Relaxed structures from a DFT study of an O vacancy holding one H in amorphous Ga-Zn oxide (Ga:Zn = 2:1)

They can include metastable forms and reference structures, such as a clean host or a free molecule. Learned potentials proposed many of the starting structures, and made any amorphous part.

A periodic cell (Ga48HO95Zn24, charge +1), relaxed in r2SCAN:
168
Lattice="12.6909 0 0 0 12.6909 0 0 0 12.6909" pbc="T T T"
O 11.54 0.307 0.125
O 4.022 2.195 0.086
Ga 10.37 11.399 0.077
Ga 10.446 1.898 0.159
O 1.229 6.95 0.281
O 7.986 9.86 0.273
O 5.12 9.414 0.387
Ga 7.68 0.586 0.539
Ga 2.377 2.662 0.483
Ga 5.627 2.936 0.511
Ga 7.507 5.455 0.547
O 7.032 7.227 0.494
Ga 8.658 8.154 0.513
Zn 1.083 10.597 0.548
O 1.326 4.154 0.7
O 4.001 6.726 0.742
O 3.249 12.057 0.963
O 8.906 1.832 1.143
O 2.506 9.2 1.269
O 12.498 9.144 1.359
Ga 3.968 10.404 1.4
O 11.536 2.355 1.657
O 9.986 10.63 1.708
Zn 5.688 7.988 1.752
O 1.534 1.777 1.925
O 7.049 12.168 1.872
Ga 0.343 3.354 1.985
Ga 1.026 7.921 2.087
O 9.654 7.922 2.064
Ga 8.033 10.564 2.07
O 0.558 11.772 2.188
O 6.139 2.938 2.319
O 7.961 5.365 2.311
Ga 3.398 5.996 2.34
Ga 12.187 0.598 2.41
Ga 2.614 0.29 2.492
O 3.61 4.182 2.512
Ga 11.043 9.106 2.535
O 7.01 9.127 2.792
O 10.454 0.283 3.043
O 4.192 1.097 3.041
Zn 9.394 1.823 3.001
O 1.818 6.587 2.995
O 4.482 10.556 3.144
Zn 5.574 12.328 3.197
Ga 7.263 4.022 3.291
O 4.54 7.36 3.272
Ga 4.534 2.882 3.389
Zn 8.959 6.669 3.448
O 0.012 4.112 3.546
O 12.039 7.641 3.499
O 1.543 9.11 3.936
Ga 0.786 10.861 3.944
Zn 3.569 8.967 3.985
O 11.521 10.31 4.025
O 8.496 10.856 3.975
O 2.302 12.03 4.045
Zn 11.858 5.769 4.102
O 0.121 1.092 4.157
O 8.449 2.907 4.161
Ga 10.146 11.593 4.188
O 10.051 5.349 4.347
Ga 7.564 9.329 4.528
Zn 5.302 6.263 4.62
Ga 12.514 2.771 4.762
O 6.659 4.956 4.754
O 8.406 7.781 5.004
Ga 0.554 7.851 4.96
O 5.037 2.963 5.134
O 5.56 12.388 5.184
Ga 9.451 3.986 5.346
Zn 3.734 11.564 5.32
O 3.51 5.504 5.548
O 0.531 6.107 5.549
Zn 1.359 0.391 5.644
O 10.846 2.732 5.557
O 1.206 3.135 5.881
Ga 1.854 4.91 5.937
O 3.555 9.674 5.949
O 0.726 11.127 5.872
O 10.36 12.244 5.917
O 6.589 9.835 6.028
Zn 4.825 1.363 6.102
Ga 6.489 3.769 6.252
O 5.396 7.25 6.292
Zn 11.666 10.254 6.293
O 3.146 0.441 6.509
Ga 10.82 1.2 6.586
O 0.032 8.589 6.616
O 9.717 9.692 6.634
Ga 6.428 11.61 6.604
Ga 9.121 7.947 6.694
Ga 5.09 8.985 6.739
O 8.386 4.223 6.798
O 12.64 1.057 7.101
O 6.514 2.06 7.072
Ga 4.335 5.97 7.124
O 10.44 6.715 7.105
Zn 1.772 9.96 7.115
O 7.982 12.298 7.195
O 5.569 4.695 7.61
Ga 9.492 11.282 7.56
Ga 0.918 2.863 7.771
O 1.94 4.51 7.786
O 5.153 11.452 7.91
Ga 7.875 1.366 8.041
O 9.734 1.461 8.05
Ga 11.848 7.588 7.986
Zn 9.076 5.522 8.063
O 11.409 11.257 8.119
O 8.103 7.401 8.239
O 3.312 6.739 8.418
Zn 3.076 0.39 8.455
O 12.002 3.316 8.539
Ga 0.056 12.497 8.474
O 5.204 8.69 8.559
O 1.635 11.649 8.746
O 1.943 9.071 8.797
O 1.988 1.921 8.887
O 0.167 6.447 9.016
Ga 1.881 5.815 9.067
Ga 6.522 7.564 9.231
O 10.939 8.518 9.295
Ga 5.949 4.328 9.4
Ga 3.557 8.403 9.426
O 9.075 10.836 9.401
Zn 10.928 2.044 9.509
Zn 11.832 4.876 9.537
O 7.583 3.505 9.6
O 7.327 0.735 9.666
Ga 4.989 11.336 9.713
O 9.877 5.262 9.838
Zn 11.046 10.376 9.812
Zn 9.071 8.47 9.88
O 12.024 0.517 10.01
O 4.729 3.185 10.112
O 5.978 6.042 10.083
O 4.179 0.291 10.173
Zn 2.803 3.051 10.184
Ga 1.87 10.406 10.224
O 3.741 10.18 10.373
Ga 8.031 11.931 10.426
Zn 5.747 1.573 10.477
O 7.172 8.684 10.508
O 2.024 4.868 10.669
Ga 8.882 3.905 10.764
O 3.663 7.463 10.993
O 6.37 11.264 10.967
O 10.072 2.527 11.181
Ga 0.301 0.488 11.539
O 11.907 4.961 11.534
O 1.338 9.168 11.542
Ga 10.412 6.1 11.619
O 9.401 7.628 11.627
O 1.446 11.752 11.619
O 1.642 1.764 11.71
O 11.325 10.337 11.671
Zn 4.947 6.154 11.797
Zn 3.212 0.256 11.877
Ga 6.478 9.65 11.888
Zn 12.23 8.577 12.032
Ga 0.907 5.398 12.068
O 8.874 12.338 12.069
O 6.543 1.617 12.293
O 9.021 4.918 12.324
H 11.556 7.164 12.397
Ga 2.721 7.993 12.459
O 6.032 4.603 12.574

A periodic cell (Ga48HO95Zn24, charge +1), relaxed in HSE06:
168
Lattice="12.6909 0 0 0 12.6909 0 0 0 12.6909" pbc="T T T"
O 11.47 0.249 0.091
Ga 10.303 11.37 0.06
Ga 10.457 1.865 0.166
O 1.261 6.897 0.33
O 8.006 9.869 0.278
Ga 2.329 2.587 0.425
O 5.154 9.451 0.377
Ga 7.662 0.591 0.531
Ga 5.601 2.971 0.503
O 7.062 7.234 0.508
Ga 8.674 8.167 0.533
Ga 7.531 5.464 0.554
Zn 1.06 10.581 0.596
O 1.302 4.089 0.673
O 4.02 6.762 0.759
O 3.233 12.076 0.947
O 8.913 1.812 1.135
O 2.499 9.226 1.215
O 12.489 9.14 1.345
Ga 3.963 10.419 1.357
O 11.593 2.278 1.638
Zn 5.692 8.012 1.74
O 9.976 10.64 1.718
O 7.069 12.184 1.886
O 1.599 1.792 1.963
Ga 0.377 3.305 2.004
Ga 0.984 7.876 2.053
O 9.663 7.942 2.086
Ga 8.033 10.575 2.081
O 0.523 11.77 2.225
O 6.125 2.981 2.304
O 7.981 5.364 2.312
Ga 3.424 6.047 2.364
Ga 2.655 0.304 2.501
Ga 12.163 0.582 2.478
Ga 11.048 9.125 2.538
O 3.631 4.253 2.589
O 7.018 9.142 2.792
O 4.226 1.123 3.016
Zn 9.327 1.783 3.002
O 1.858 6.66 3.037
O 10.438 0.286 3.1
O 4.469 10.582 3.099
Zn 5.574 12.329 3.199
Ga 7.252 4.043 3.289
O 4.565 7.392 3.286
Ga 4.537 2.912 3.393
O 12.681 4.094 3.532
Zn 8.968 6.669 3.456
O 12.075 7.634 3.46
Zn 3.578 9.002 3.97
O 1.556 9.145 3.953
O 11.51 10.303 4.036
Ga 0.798 10.874 3.961
O 8.489 10.857 3.988
O 2.311 12.059 4.05
Zn 11.868 5.767 4.095
O 0.128 1.116 4.179
O 8.436 2.921 4.15
Ga 10.133 11.579 4.217
O 10.064 5.351 4.35
Ga 7.565 9.326 4.527
O 6.648 4.97 4.747
Zn 5.292 6.289 4.65
Ga 12.509 2.79 4.783
Ga 0.601 7.835 4.918
O 8.398 7.782 5.009
O 5.049 2.968 5.132
O 5.55 12.398 5.191
Ga 9.451 3.985 5.331
Zn 3.724 11.591 5.354
O 0.551 6.102 5.529
O 10.841 2.733 5.564
O 3.517 5.505 5.592
Zn 1.361 0.405 5.658
O 1.19 3.15 5.909
O 3.564 9.694 5.948
O 0.726 11.14 5.875
O 10.348 12.255 5.932
Ga 1.863 4.912 5.963
O 6.587 9.841 6.014
Zn 4.835 1.38 6.11
Ga 6.495 3.784 6.242
O 5.374 7.29 6.311
Zn 11.668 10.226 6.283
O 3.148 0.464 6.539
Ga 10.819 1.208 6.598
O 0.042 8.569 6.58
O 9.703 9.692 6.623
Ga 6.433 11.61 6.59
Ga 9.113 7.948 6.696
O 8.391 4.234 6.776
Ga 5.092 9.029 6.77
O 12.636 1.056 7.123
O 6.524 2.082 7.069
Ga 4.354 5.991 7.147
O 10.431 6.72 7.1
Zn 1.78 9.93 7.078
O 7.972 12.313 7.182
Ga 9.484 11.291 7.536
O 5.606 4.727 7.604
Ga 0.905 2.87 7.797
O 1.929 4.517 7.808
O 5.164 11.37 7.889
Ga 7.872 1.373 8.036
Ga 11.847 7.587 7.957
O 9.728 1.464 8.051
Zn 9.08 5.51 8.066
O 11.406 11.222 8.092
O 8.104 7.392 8.24
O 3.322 6.729 8.442
Zn 3.02 0.402 8.483
Ga 0.032 12.458 8.458
O 11.993 3.311 8.559
O 5.208 8.684 8.582
O 1.966 9.057 8.762
O 1.614 11.643 8.777
O 2.006 1.974 8.919
O 0.16 6.45 8.985
Ga 1.869 5.839 9.067
Ga 6.532 7.571 9.241
O 10.938 8.508 9.273
Ga 6.02 4.345 9.381
Ga 3.561 8.391 9.438
O 9.068 10.893 9.367
Zn 10.93 2.021 9.52
Zn 11.829 4.889 9.533
O 7.657 3.554 9.584
O 7.306 0.761 9.658
Ga 4.962 11.303 9.689
Zn 10.984 10.368 9.79
O 9.894 5.298 9.855
Zn 9.096 8.365 9.891
O 12.002 0.473 9.992
O 4.8 3.187 10.041
Zn 2.902 3.163 10.091
O 5.989 6.049 10.078
O 4.163 0.257 10.162
Ga 1.837 10.342 10.211
O 3.712 10.169 10.375
Ga 8.009 11.951 10.395
Zn 5.713 1.547 10.501
O 7.212 8.659 10.525
O 2.034 4.891 10.666
Ga 8.93 3.925 10.775
O 6.366 11.237 10.912
O 3.679 7.463 11.006
O 10.101 2.539 11.201
Ga 0.227 0.375 11.545
O 11.93 4.969 11.523
O 1.304 9.052 11.472
O 1.373 11.637 11.626
Ga 10.446 6.096 11.665
O 9.464 7.64 11.672
O 11.256 10.313 11.653
Zn 3.114 0.179 11.816
O 1.58 1.602 11.757
Zn 4.966 6.166 11.811
Ga 6.512 9.658 11.878
Zn 12.18 8.584 12.002
Ga 0.92 5.37 12.083
O 8.822 12.329 12.053
O 6.498 1.613 12.321
O 9.048 4.928 12.339
Ga 2.701 7.982 12.448
H 11.601 7.129 12.478
O 6.064 4.623 12.569
O 3.994 2.336 12.661
